Relaxed structures: MgS0.125Se0.875/InP on InP(110)

Each layer is strained to the substrate's lattice, and an alloy is one quasirandom cell.

A superlattice of the two layers (In32Mg32P32S4Se28), relaxed in r2SCAN:
128
Lattice="8.3226 0 0 0 11.77 0 0 0 33.36" pbc="T T T"
Mg 4.159 0.016 1.048
Mg 0.003 5.883 1.029
Mg 4.159 5.866 1.043
Mg 0.004 0.075 1.124
Se 2.071 4.363 1.112
Se 6.251 4.367 1.086
Se 2.067 10.297 1.088
Se 6.257 10.295 1.106
S 0.014 1.452 3.181
Se 4.146 1.457 3.168
Mg 6.305 2.837 3.157
Mg 2.017 2.894 3.234
Se 0.01 7.285 3.17
Se 4.151 7.283 3.174
Mg 2.082 8.773 3.15
Mg 6.241 8.753 3.166
Mg 0 0.014 5.177
S 2.069 4.352 5.227
Se 6.251 4.36 5.213
Mg 0.063 5.783 5.239
Mg 4.096 5.765 5.232
Se 2.067 10.275 5.217
Se 6.255 10.274 5.221
Mg 4.161 11.734 5.234
Se 0.014 1.444 7.306
Se 4.146 1.452 7.31
Mg 6.246 2.904 7.308
Mg 2.076 2.957 7.256
Se 0.008 7.298 7.305
Se 4.153 7.294 7.303
Mg 2.076 8.802 7.313
Mg 6.247 8.788 7.309
Se 2.072 4.346 9.411
Se 6.251 4.351 9.411
Mg 0.004 5.841 9.401
Mg 4.158 5.826 9.405
Se 2.067 10.281 9.403
Se 6.257 10.281 9.404
Mg 4.155 11.751 9.407
Mg 0.008 0.036 9.458
S 0.014 1.452 11.483
Se 4.148 1.458 11.497
Mg 6.306 2.844 11.482
Mg 2.017 2.899 11.537
Se 0.009 7.294 11.502
Se 4.153 7.291 11.498
Mg 2.082 8.786 11.475
Mg 6.241 8.772 11.479
Mg 0 0.011 13.48
S 2.068 4.345 13.534
Se 6.253 4.35 13.546
Mg 4.097 5.748 13.543
Se 2.066 10.276 13.545
Se 6.257 10.275 13.541
Mg 0.062 5.772 13.561
Mg 4.162 11.727 13.562
Se 0.014 1.464 15.605
Se 4.147 1.471 15.635
Mg 2.077 3.006 15.608
Se 0.009 7.312 15.622
Se 4.152 7.306 15.601
Mg 6.246 2.95 15.686
Mg 2.079 8.835 15.668
Mg 6.244 8.819 15.654
P 2.081 4.414 17.683
P 6.242 4.419 17.709
P 2.083 10.296 17.698
P 6.24 10.296 17.682
In 0.002 11.722 17.837
In 0.003 5.837 17.865
In 4.159 5.841 17.856
In 4.16 11.724 17.854
P 4.163 1.531 19.839
P 8.322 1.528 19.828
In 2.08 3.003 19.798
In 6.243 3.007 19.817
P -0.001 7.423 19.841
P 4.162 7.422 19.837
In 2.081 8.895 19.816
In 6.242 8.9 19.807
In 0 0.054 21.915
In 4.161 0.053 21.919
P 2.08 4.461 21.899
P 6.242 4.463 21.912
In 0 5.938 21.917
In 4.161 5.937 21.915
P 2.081 10.35 21.913
P 6.242 10.35 21.909
P 0 1.523 23.999
P 4.161 1.524 23.999
In 2.08 2.997 23.989
In 6.242 2.995 23.995
P 0 7.408 23.999
P 4.161 7.407 23.999
In 2.08 8.88 23.996
In 6.242 8.88 23.993
In 0 0.055 26.086
In 4.161 0.053 26.081
P 2.08 4.464 26.076
P 6.242 4.465 26.077
In 0 5.936 26.081
In 4.161 5.936 26.083
P 2.08 10.352 26.078
P 6.242 10.351 26.077
P 0 1.519 28.177
P 4.161 1.522 28.164
In 2.08 2.996 28.162
In 6.242 2.995 28.158
P 0 7.406 28.163
P 4.161 7.405 28.167
In 2.08 8.879 28.157
In 6.242 8.879 28.158
P 2.081 4.477 30.245
P 6.241 4.479 30.235
P 2.082 10.358 30.236
P 6.241 10.359 30.24
In 0 0.06 30.276
In 4.161 0.064 30.259
In 0 5.952 30.26
In 4.161 5.956 30.268
In 2.078 2.888 32.223
In 6.245 2.89 32.208
In 2.08 8.785 32.223
In 6.244 8.789 32.231
P 4.163 1.469 32.37
P 8.321 1.465 32.395
P 0 7.36 32.373
P 4.162 7.359 32.39
